Relaxed structures: Cr(110) on YAlO3(100) (orthorhombic perovskite structure)

The metal film is strained to fit the substrate, and the learned potential PET-MAD placed it. DFT then relaxed the substrate's upper half and the film's two nearest planes, with the rest of the film rigid.

The substrate's slab alone (8 Al, 24 O and 8 Y atoms), relaxed in r2SCAN+rVV10:
40
Lattice="0 5.1685 0 -7.3621 0 0 0 0 28.3847" pbc="T T F"
O -7.245 1.645 5.5
O -3.8 1.644 5.5
Y -1.841 2.442 6.146
O -5.522 4.74 6.19
O -1.841 0.217 6.425
Al -7.26 0.127 6.499
Al -3.785 0.127 6.499
Y -5.522 2.555 6.552
O -3.39 3.669 7.439
O -0.292 3.669 7.439
O -7.042 1.036 8.054
O -4.002 1.036 8.054
Y -1.841 5.053 8.748
O -5.522 3.032 8.93
Al -7.33 2.597 9.038
Al -3.714 2.597 9.038
O -1.841 2.171 9.087
Y -5.522 0.053 9.427
O -3.358 4.101 10.169
O -0.323 4.101 10.169
O -7.044 1.522 10.659
O -4 1.522 10.659
Y -1.841 2.634 11.377
O -5.522 4.752 11.712
Al -3.65 0.01 11.772
Al -0.031 0.01 11.772
O -1.841 0.443 11.88
Y -5.522 2.468 12.069
O -3.361 3.617 12.753
O -0.321 3.617 12.753
O -7.068 1.079 13.378
O -3.975 1.079 13.378
Al -3.577 2.709 14.31
Al -0.104 2.709 14.31
Y -1.841 5.138 14.257
O -5.522 2.803 14.386
O -1.841 2.153 14.617
Y -5.522 5.025 14.677
O -3.562 4.224 15.312
O -0.12 4.224 15.312

The strained film alone (24 Cr atoms), relaxed in r2SCAN+rVV10:
24
Lattice="0 5.1685 0 -7.3621 0 0 0 0 28.3847" pbc="T T F"
Cr -6.201 0.326 17.567
Cr -1.293 1.187 17.567
Cr -3.747 2.049 17.567
Cr -6.201 2.91 17.567
Cr -1.293 3.771 17.567
Cr -3.747 4.633 17.567
Cr -2.52 0.326 19.64
Cr -4.974 1.187 19.64
Cr -0.066 2.048 19.64
Cr -2.52 2.91 19.64
Cr -4.974 3.771 19.64
Cr -0.066 4.633 19.64
Cr -6.201 0.326 21.717
Cr -1.293 1.187 21.717
Cr -3.747 2.048 21.717
Cr -6.201 2.91 21.717
Cr -1.293 3.771 21.717
Cr -3.747 4.633 21.717
Cr -2.52 0.326 23.8
Cr -4.974 1.187 23.8
Cr -0.066 2.048 23.8
Cr -2.52 2.91 23.8
Cr -4.974 3.771 23.8
Cr -0.066 4.633 23.8
